Relaxed structures from a DFT study of a 5-layer stack of MoSe2 in AbA BcB AbA BcB AbA stacking; sites lettered from the bottom, anions in capitals

They can include metastable forms, forms that only their symmetry keeps from distorting, and reference structures, such as a clean host or a free molecule. Many lattices were held, and may come from another functional.

A free-standing sheet (5 Mo and 10 Se atoms), relaxed in r2SCAN+rVV10:
15
Lattice="2.8598 -1.6511 0 2.8598 1.6511 0 0 0 44" pbc="T T F"
Se 0 0 7.197
Mo 1.907 0 8.857
Se 0 0 10.519
Se 1.907 0 13.771
Mo 3.813 0 15.432
Se 1.907 0 17.093
Se 0 0 20.339
Mo 1.907 0 22
Se 0 0 23.661
Se 1.907 0 26.907
Mo 3.813 0 28.568
Se 1.907 0 30.229
Se 0 0 33.481
Mo 1.907 0 35.143
Se 0 0 36.803

A free-standing sheet (5 Mo and 10 Se atoms), relaxed in rev-vdW-DF2:
15
Lattice="2.8525 -1.6469 0 2.8525 1.6469 0 0 0 44" pbc="T T F"
Se 0 0 7.295
Mo 1.902 0 8.972
Se 0 0 10.653
Se 1.902 0 13.806
Mo 3.803 0 15.486
Se 1.902 0 17.166
Se 0 0 20.32
Mo 1.902 0 22
Se 0 0 23.68
Se 1.902 0 26.834
Mo 3.803 0 28.514
Se 1.902 0 30.194
Se 0 0 33.347
Mo 1.902 0 35.028
Se 0 0 36.705

A free-standing sheet (5 Mo and 10 Se atoms), relaxed in optB86b-vdW:
15
Lattice="2.8502 -1.6456 0 2.8502 1.6456 0 0 0 44" pbc="T T F"
Se 0 0 7.263
Mo 1.9 0 8.941
Se 0 0 10.623
Se 1.9 0 13.789
Mo 3.8 0 15.47
Se 1.9 0 17.15
Se 0 0 20.319
Mo 1.9 0 22
Se 0 0 23.681
Se 1.9 0 26.85
Mo 3.8 0 28.53
Se 1.9 0 30.211
Se 0 0 33.377
Mo 1.9 0 35.059
Se 0 0 36.737

A free-standing sheet (5 Mo and 10 Se atoms), relaxed in LDA:
15
Lattice="2.8095 -1.6221 0 2.8095 1.6221 0 0 0 44" pbc="T T F"
Se 0 0 7.594
Mo 1.873 0 9.255
Se 0 0 10.92
Se 1.873 0 13.959
Mo 3.746 0 15.623
Se 1.873 0 17.287
Se 0 0 20.336
Mo 1.873 0 22
Se 0 0 23.664
Se 1.873 0 26.713
Mo 3.746 0 28.377
Se 1.873 0 30.041
Se 0 0 33.08
Mo 1.873 0 34.745
Se 0 0 36.406
